Crystal record: BaVCl6 (R-3)

BaVCl6 was derived from BaVF6 (R-3; itself a constructed crystal) by replacing F by Cl.

How was it computed?
VASP relaxed the cell in PBEsol, with PBE PAW potentials (Cl, V_sv, Ba_sv_GW), a 520 eV cutoff, Gaussian smearing of 0.1 eV. That geometry also served for r2SCAN (Quantum ESPRESSO). A copy was also relaxed with GAM (VASP).

Computing times, on virtual CPUs of a shared Intel Xeon server
Method | k-points | One run
PBEsol (VASP) | 7×7×7 | not given
GAM (VASP) | 7×7×7 | not given
r2SCAN (Quantum ESPRESSO) | 7×7×7 | 8.3 min on 16 CPUs
HSE06 (VASP) | 4×4×4 | not given
PBEsol+DMFT (w2dynamics) | 6×6×6 | not given
One run is the wall time to compute the 8-atom cell from scratch, at fixed geometry with those k-points, plus any analysis of its bands, orbitals and charges, which differs between methods. DMFT's k-points and times are for primitive cells, which can have fewer atoms, and one run covers its bands and all the iterations of its loop.

GAM is a nonseparable gradient functional of the Minnesota family, made for molecules, including those with transition metals. GAM typically makes a semiconductor's gap 0.7 eV too narrow. The spins were started parallel, and another order may lie lower.

Where are the atoms?
The crystal is trigonal (R-3). Its primitive cell in fractional coordinates:
a, b, c = 5.843, 5.843, 5.843 Å; α, β, γ = 100.73°, 100.73°, 100.73°
Cl 0.7296 0.8358 0.4384
Cl 0.2704 0.1642 0.5616
Cl 0.4384 0.7296 0.8358
Cl 0.5616 0.2704 0.1642
Cl 0.8358 0.4384 0.7296
Cl 0.1642 0.5616 0.2704
V 0.5 0.5 0.5
Ba 0 0 0

What does the calculation predict?
Band gap (eV): PBEsol gives 0.00, r2SCAN gives 0.43, GAM gives 0.00
Formation energy (eV/atom): PBEsol gives −1.687, GAM gives −1.515
Spin moment per atom (μB): PBEsol gives 0.13, r2SCAN gives 0.12, GAM gives 0.12
Volume per atom (Å³): PBEsol gives 23.44, GAM gives 26.08
Harmonic-mean electron mass (m_e): r2SCAN gives 1.763

It has no band gap in PBEsol. Dynamical mean-field theory (PBEsol+DMFT in w2dynamics; U = 5.8 eV and J = 0.64 eV on V d; a static U of 4 eV on Cl p) describes the paramagnet at 600 K. Such results depend on U and J, and some true Mott insulators stay metals. The paramagnet is a bad metal, in which d electrons of V scatter too strongly to form quasiparticles, so it has no mass enhancement. It has unscreened d moments of up to 1.1 μB.